Relaxed point defects in Sc39N34 (P-3m1)

Each is one defect in a periodic cell, named by the atoms that it adds and removes. Nearby atoms may have rearranged, and its site needn't be the most stable one. Unless it was free, the lattice is the bulk crystal's, which may come from another functional.

O in place of one N atom (N237OSc273), relaxed in r2SCAN:
511
Lattice="-7.9745 -2.7625 0 6.3796 -5.5249 0 0 0 101.9704" pbc="T T T"
Sc -3.221 -5.508 0.027
Sc 0.03 -5.506 0.027
Sc 3.2 -5.525 0.002
Sc -4.789 -2.754 0.002
Sc -1.6 -2.771 0.002
Sc 1.595 -2.762 0.002
Sc 0.001 -0.036 0.027
N -0.007 -7.364 1.275
N -4.776 -4.613 1.28
N -1.594 -4.612 1.275
N 1.583 -4.607 1.28
N 4.791 -4.599 1.275
N -3.19 -1.842 1.289
N 0.003 -1.83 1.28
Sc -1.595 -6.446 2.597
Sc 1.598 -6.448 2.603
Sc -6.379 -3.684 2.606
Sc -3.189 -3.679 2.603
Sc 0 -3.683 2.606
Sc 3.189 -3.684 2.606
Sc -1.599 -0.923 2.603
N -3.191 -5.526 3.878
N 0 -5.523 3.878
N 3.19 -5.524 3.874
N -4.786 -2.763 3.874
N -1.594 -2.763 3.874
N 1.595 -2.762 3.873
N 0.002 -0.001 3.878
Sc -0.001 -7.366 5.192
Sc -4.783 -4.605 5.194
Sc -1.595 -4.605 5.192
Sc 1.594 -4.605 5.194
Sc 4.786 -4.603 5.192
Sc -3.19 -1.842 5.196
Sc 0 -1.84 5.194
N -1.595 -6.446 6.473
N 1.596 -6.446 6.472
N -6.38 -3.684 6.473
N -3.19 -3.682 6.472
N 0 -3.683 6.473
N 3.189 -3.683 6.473
N -1.595 -0.922 6.472
Sc -3.19 -5.525 7.784
Sc 0 -5.525 7.784
Sc 3.19 -5.525 7.784
Sc -4.785 -2.763 7.784
Sc -1.595 -2.763 7.784
Sc 1.595 -2.762 7.784
Sc 0 0 7.784
N 0 -7.367 9.069
N -4.784 -4.604 9.069
N -1.595 -4.604 9.069
N 1.595 -4.604 9.069
N 4.785 -4.604 9.069
N -3.19 -1.842 9.069
N 0 -1.841 9.069
Sc -1.595 -6.446 10.376
Sc 1.595 -6.446 10.376
Sc -6.38 -3.683 10.376
Sc -3.19 -3.683 10.376
Sc 0 -3.683 10.376
Sc 3.19 -3.683 10.376
Sc -1.595 -0.921 10.376
N -3.19 -5.525 11.665
N 0 -5.525 11.665
N 3.19 -5.525 11.665
N -4.785 -2.762 11.665
N -1.595 -2.762 11.665
N 1.595 -2.762 11.665
N 0 0 11.665
Sc 0 -7.367 12.968
Sc -4.785 -4.604 12.968
Sc -1.595 -4.604 12.968
Sc 1.595 -4.604 12.968
Sc 4.785 -4.604 12.968
Sc -3.19 -1.842 12.967
Sc 0 -1.842 12.968
N -1.595 -6.446 14.261
N 1.595 -6.446 14.261
N -6.38 -3.683 14.261
N -3.19 -3.683 14.261
N 0 -3.683 14.261
N 3.19 -3.683 14.261
N -1.595 -0.921 14.261
Sc -3.19 -5.525 15.56
Sc 0 -5.525 15.56
Sc 3.19 -5.525 15.56
Sc -4.785 -2.762 15.56
Sc -1.595 -2.762 15.56
Sc 1.595 -2.762 15.56
Sc 0 0 15.56
N 0 -7.367 16.857
N -4.785 -4.604 16.857
N -1.595 -4.604 16.857
N 1.595 -4.604 16.857
N 4.785 -4.604 16.857
N -3.19 -1.842 16.857
N 0 -1.842 16.857
Sc -1.595 -6.446 18.152
Sc 1.595 -6.446 18.152
Sc -6.38 -3.683 18.152
Sc -3.19 -3.683 18.152
Sc 0 -3.683 18.152
Sc 3.19 -3.683 18.152
Sc -1.595 -0.921 18.152
N -3.19 -5.525 19.452
N 0 -5.525 19.452
N 3.19 -5.525 19.452
N -4.785 -2.762 19.452
N -1.595 -2.762 19.452
N 1.595 -2.762 19.452
N 0 0 19.452
Sc 0 -7.367 20.744
Sc -4.785 -4.604 20.744
Sc -1.595 -4.604 20.744
Sc 1.595 -4.604 20.744
Sc 4.785 -4.604 20.744
Sc -3.19 -1.842 20.744
Sc 0 -1.842 20.744
N -1.595 -6.446 22.048
N 1.595 -6.446 22.048
N -6.38 -3.683 22.048
N -3.19 -3.683 22.048
N 0 -3.683 22.048
N 3.19 -3.683 22.048
N -1.595 -0.921 22.048
Sc -3.19 -5.525 23.335
Sc 0 -5.525 23.335
Sc 3.19 -5.525 23.335
Sc -4.785 -2.762 23.335
Sc -1.595 -2.762 23.335
Sc 1.595 -2.762 23.335
Sc 0 0 23.335
N 0 -7.367 24.644
N -4.785 -4.604 24.644
N -1.595 -4.604 24.644
N 1.595 -4.604 24.644
N 4.785 -4.604 24.644
N -3.19 -1.842 24.644
N 0 -1.842 24.644
Sc -1.595 -6.446 25.926
Sc 1.595 -6.446 25.926
Sc -6.38 -3.683 25.926
Sc -3.19 -3.683 25.926
Sc 0 -3.683 25.926
Sc 3.19 -3.683 25.926
Sc -1.595 -0.921 25.926
N -3.19 -5.525 27.242
N 0 -5.525 27.242
N 3.19 -5.525 27.242
N -4.785 -2.762 27.242
N -1.595 -2.762 27.242
N 1.595 -2.762 27.242
N 0 0 27.242
Sc 0 -7.367 28.512
Sc -4.785 -4.604 28.512
Sc -1.595 -4.604 28.512
Sc 1.595 -4.604 28.512
Sc 4.785 -4.604 28.512
Sc -3.19 -1.842 28.512
Sc 0 -1.842 28.512
N -1.595 -6.446 29.843
N 1.595 -6.446 29.843
N -6.38 -3.683 29.843
N -3.19 -3.683 29.843
N 0 -3.683 29.843
N 3.19 -3.683 29.843
N -1.595 -0.921 29.843
Sc -3.19 -5.525 31.09
Sc 0 -5.525 31.09
Sc 3.19 -5.525 31.09
Sc -4.785 -2.762 31.09
Sc -1.595 -2.762 31.09
Sc 1.595 -2.762 31.09
Sc 0 0 31.09
N 0 -7.367 32.454
N -4.785 -4.604 32.454
N -1.595 -4.604 32.454
N 1.595 -4.604 32.454
N 4.785 -4.604 32.454
N -3.19 -1.842 32.454
N 0 -1.842 32.454
Sc -1.595 -6.446 33.653
Sc 1.595 -6.446 33.653
Sc -6.38 -3.683 33.653
Sc -3.19 -3.683 33.653
Sc 0 -3.683 33.653
Sc 3.19 -3.683 33.653
Sc -1.595 -0.921 33.653
N -3.19 -5.525 35.098
N 0 -5.525 35.098
N 3.19 -5.525 35.098
N -4.785 -2.762 35.098
N -1.595 -2.762 35.098
N 1.595 -2.762 35.098
N 0 0 35.098
Sc 0 -7.367 36.208
Sc -4.785 -4.604 36.208
Sc -1.595 -4.604 36.208
Sc 1.595 -4.604 36.208
Sc 4.785 -4.604 36.208
Sc -3.19 -1.842 36.208
Sc 0 -1.842 36.208
Sc -3.19 -5.525 39.176
Sc 0 -5.525 39.176
Sc 3.19 -5.525 39.176
Sc -4.785 -2.762 39.176
Sc -1.595 -2.762 39.176
Sc 1.595 -2.762 39.176
Sc 0 0 39.176
N 0 -7.367 40.322
N -4.785 -4.604 40.322
N -1.595 -4.604 40.322
N 1.595 -4.604 40.322
N 4.785 -4.604 40.322
N -3.19 -1.842 40.322
N 0 -1.842 40.322
Sc -1.595 -6.446 41.665
Sc 1.595 -6.446 41.665
Sc -6.38 -3.683 41.665
Sc -3.19 -3.683 41.665
Sc 0 -3.683 41.665
Sc 3.19 -3.683 41.665
Sc -1.595 -0.921 41.665
N -3.19 -5.525 43.013
N 0 -5.525 43.013
N 3.19 -5.525 43.013
N -4.785 -2.762 43.013
N -1.595 -2.762 43.013
N 1.595 -2.762 43.013
N 0 0 43.013
Sc 0 -7.367 44.158
Sc -4.785 -4.604 44.158
Sc -1.595 -4.604 44.158
Sc 1.595 -4.604 44.158
Sc 4.785 -4.604 44.158
Sc -3.19 -1.842 44.158
Sc 0 -1.842 44.158
Sc -3.19 -5.525 47.085
Sc 0 -5.525 47.085
Sc 3.19 -5.525 47.085
Sc -4.785 -2.762 47.085
Sc -1.595 -2.762 47.085
Sc 1.595 -2.762 47.085
Sc 0 0 47.085
N 0 -7.367 48.31
N -4.785 -4.604 48.31
N -1.595 -4.604 48.31
N 1.595 -4.604 48.31
N 4.785 -4.604 48.31
N -3.19 -1.842 48.31
N 0 -1.842 48.31
Sc -1.595 -6.446 49.536
Sc 1.595 -6.446 49.536
Sc -6.38 -3.683 49.536
Sc -3.19 -3.683 49.536
Sc 0 -3.683 49.536
Sc 3.19 -3.683 49.536
Sc -1.595 -0.921 49.536
Sc 0 -7.367 52.435
Sc -4.785 -4.604 52.435
Sc -1.595 -4.604 52.435
Sc 1.595 -4.604 52.435
Sc 4.785 -4.604 52.435
Sc -3.19 -1.842 52.435
Sc 0 -1.842 52.435
N -1.595 -6.446 53.66
N 1.595 -6.446 53.66
N -6.38 -3.683 53.66
N -3.19 -3.683 53.66
N 0 -3.683 53.66
N 3.19 -3.683 53.66
N -1.595 -0.921 53.66
Sc -3.19 -5.525 54.886
Sc 0 -5.525 54.886
Sc 3.19 -5.525 54.886
Sc -4.785 -2.762 54.886
Sc -1.595 -2.762 54.886
Sc 1.595 -2.762 54.886
Sc 0 0 54.886
Sc -1.595 -6.446 57.812
Sc 1.595 -6.446 57.812
Sc -6.38 -3.683 57.812
Sc -3.19 -3.683 57.812
Sc 0 -3.683 57.812
Sc 3.19 -3.683 57.812
Sc -1.595 -0.921 57.812
N -3.19 -5.525 58.958
N 0 -5.525 58.958
N 3.19 -5.525 58.958
N -4.785 -2.762 58.958
N -1.595 -2.762 58.958
N 1.595 -2.762 58.958
N 0 0 58.958
Sc 0 -7.367 60.306
Sc -4.785 -4.604 60.306
Sc -1.595 -4.604 60.306
Sc 1.595 -4.604 60.306
Sc 4.785 -4.604 60.306
Sc -3.19 -1.842 60.306
Sc 0 -1.842 60.306
N -1.595 -6.446 61.649
N 1.595 -6.446 61.649
N -6.38 -3.683 61.649
N -3.19 -3.683 61.649
N 0 -3.683 61.649
N 3.19 -3.683 61.649
N -1.595 -0.921 61.649
Sc -3.19 -5.525 62.794
Sc 0 -5.525 62.794
Sc 3.19 -5.525 62.794
Sc -4.785 -2.762 62.794
Sc -1.595 -2.762 62.794
Sc 1.595 -2.762 62.794
Sc 0 0 62.794
Sc -1.595 -6.446 65.762
Sc 1.595 -6.446 65.762
Sc -6.38 -3.683 65.762
Sc -3.19 -3.683 65.762
Sc 0 -3.683 65.762
Sc 3.19 -3.683 65.762
Sc -1.595 -0.921 65.762
N -3.19 -5.525 66.873
N 0 -5.525 66.873
N 3.19 -5.525 66.873
N -4.785 -2.762 66.873
N -1.595 -2.762 66.873
N 1.595 -2.762 66.873
N 0 0 66.873
Sc 0 -7.367 68.318
Sc -4.785 -4.604 68.318
Sc -1.595 -4.604 68.318
Sc 1.595 -4.604 68.318
Sc 4.785 -4.604 68.318
Sc -3.19 -1.842 68.318
Sc 0 -1.842 68.318
N -1.595 -6.446 69.516
N 1.595 -6.446 69.516
N -6.38 -3.683 69.516
N -3.19 -3.683 69.516
N 0 -3.683 69.516
N 3.19 -3.683 69.516
N -1.595 -0.921 69.516
Sc -3.19 -5.525 70.88
Sc 0 -5.525 70.88
Sc 3.19 -5.525 70.88
Sc -4.785 -2.762 70.88
Sc -1.595 -2.762 70.88
Sc 1.595 -2.762 70.88
Sc 0 0 70.88
N 0 -7.367 72.128
N -4.785 -4.604 72.128
N -1.595 -4.604 72.128
N 1.595 -4.604 72.128
N 4.785 -4.604 72.128
N -3.19 -1.842 72.128
N 0 -1.842 72.128
Sc -1.595 -6.446 73.458
Sc 1.595 -6.446 73.458
Sc -6.38 -3.683 73.458
Sc -3.19 -3.683 73.458
Sc 0 -3.683 73.458
Sc 3.19 -3.683 73.458
Sc -1.595 -0.921 73.458
N -3.19 -5.525 74.729
N 0 -5.525 74.729
N 3.19 -5.525 74.729
N -4.785 -2.762 74.729
N -1.595 -2.762 74.729
N 1.595 -2.762 74.729
N 0 0 74.729
Sc 0 -7.367 76.045
Sc -4.785 -4.604 76.045
Sc -1.595 -4.604 76.045
Sc 1.595 -4.604 76.045
Sc 4.785 -4.604 76.045
Sc -3.19 -1.842 76.045
Sc 0 -1.842 76.045
N -1.595 -6.446 77.327
N 1.595 -6.446 77.327
N -6.38 -3.683 77.327
N -3.19 -3.683 77.327
N 0 -3.683 77.327
N 3.19 -3.683 77.327
N -1.595 -0.921 77.327
Sc -3.19 -5.525 78.635
Sc 0 -5.525 78.635
Sc 3.19 -5.525 78.635
Sc -4.785 -2.762 78.635
Sc -1.595 -2.762 78.635
Sc 1.595 -2.762 78.635
Sc 0 0 78.635
N 0 -7.367 79.923
N -4.785 -4.604 79.923
N -1.595 -4.604 79.923
N 1.595 -4.604 79.923
N 4.785 -4.604 79.923
N -3.19 -1.842 79.923
N 0 -1.842 79.923
Sc -1.595 -6.446 81.226
Sc 1.595 -6.446 81.226
Sc -6.38 -3.683 81.226
Sc -3.19 -3.683 81.226
Sc 0 -3.683 81.226
Sc 3.19 -3.683 81.226
Sc -1.595 -0.921 81.226
N -3.19 -5.525 82.519
N 0 -5.525 82.519
N 3.19 -5.525 82.519
N -4.785 -2.762 82.519
N -1.595 -2.762 82.519
N 1.595 -2.762 82.519
N 0 0 82.519
Sc 0 -7.367 83.818
Sc -4.785 -4.604 83.818
Sc -1.595 -4.604 83.818
Sc 1.595 -4.604 83.818
Sc 4.785 -4.604 83.818
Sc -3.19 -1.842 83.818
Sc 0 -1.842 83.818
N -1.595 -6.446 85.115
N 1.595 -6.446 85.115
N -6.38 -3.683 85.115
N -3.19 -3.683 85.115
N 0 -3.683 85.115
N 3.19 -3.683 85.115
N -1.595 -0.921 85.115
Sc -3.19 -5.525 86.41
Sc 0 -5.525 86.41
Sc 3.19 -5.525 86.41
Sc -4.785 -2.763 86.41
Sc -1.595 -2.762 86.41
Sc 1.595 -2.762 86.41
Sc 0 0 86.41
N 0 -7.366 87.711
N -4.785 -4.604 87.711
N -1.595 -4.604 87.711
N 1.595 -4.604 87.711
N 4.785 -4.604 87.711
N -3.19 -1.842 87.711
N 0 -1.842 87.711
Sc -1.595 -6.446 89.001
Sc 1.595 -6.446 89.002
Sc -6.379 -3.683 89.002
Sc -3.19 -3.683 89.002
Sc 0 -3.683 89.002
Sc 3.19 -3.683 89.002
Sc -1.595 -0.921 89.002
N -3.19 -5.525 90.308
N 0 -5.525 90.308
N 3.19 -5.525 90.307
N -4.785 -2.763 90.307
N -1.595 -2.763 90.307
N 1.595 -2.762 90.307
N 0 0 90.308
Sc 0 -7.366 91.593
Sc -4.784 -4.604 91.593
Sc -1.595 -4.604 91.593
Sc 1.595 -4.604 91.593
Sc 4.785 -4.604 91.593
Sc -3.19 -1.842 91.593
Sc 0 -1.841 91.593
N -1.595 -6.446 92.903
N 1.595 -6.446 92.903
N -6.379 -3.684 92.905
N -3.19 -3.683 92.903
N 0.001 -3.682 92.905
N 3.189 -3.683 92.905
N -1.595 -0.921 92.903
Sc -1.595 -8.286 94.185
Sc -3.189 -5.525 94.185
Sc -0.001 -5.526 94.185
Sc 3.191 -5.524 94.183
Sc -4.786 -2.762 94.183
Sc -1.595 -2.764 94.183
Sc 1.595 -2.762 94.181
N 0.001 -7.365 95.498
N -4.784 -4.604 95.502
N -1.597 -4.603 95.498
N 1.595 -4.605 95.502
N 4.785 -4.606 95.498
N -3.19 -1.842 95.504
N -0.001 -1.841 95.502
Sc -1.595 -6.446 96.78
Sc 1.595 -6.445 96.771
Sc -6.38 -3.687 96.774
Sc -3.19 -3.683 96.771
Sc 0.004 -3.682 96.774
Sc 3.187 -3.681 96.774
Sc -1.595 -0.922 96.771
N -1.596 -8.279 98.102
N -3.182 -5.528 98.102
N -0.006 -5.53 98.102
N 3.202 -5.522 98.097
N -4.794 -2.753 98.097
N -1.598 -2.775 98.097
N 1.595 -2.762 98.088
Sc 0.031 -7.384 99.35
Sc -1.596 -4.569 99.35
Sc 4.754 -4.623 99.35
Sc -4.78 -4.613 99.375
Sc 1.585 -4.604 99.375
Sc -3.19 -1.842 99.375
Sc 0.005 -1.833 99.375
O -1.595 -6.446 100.673
N 1.58 -6.45 100.673
N -6.39 -3.672 100.674
N -3.179 -3.694 100.673
N -0.004 -3.698 100.674
N 3.205 -3.679 100.674
N -1.591 -0.906 100.673
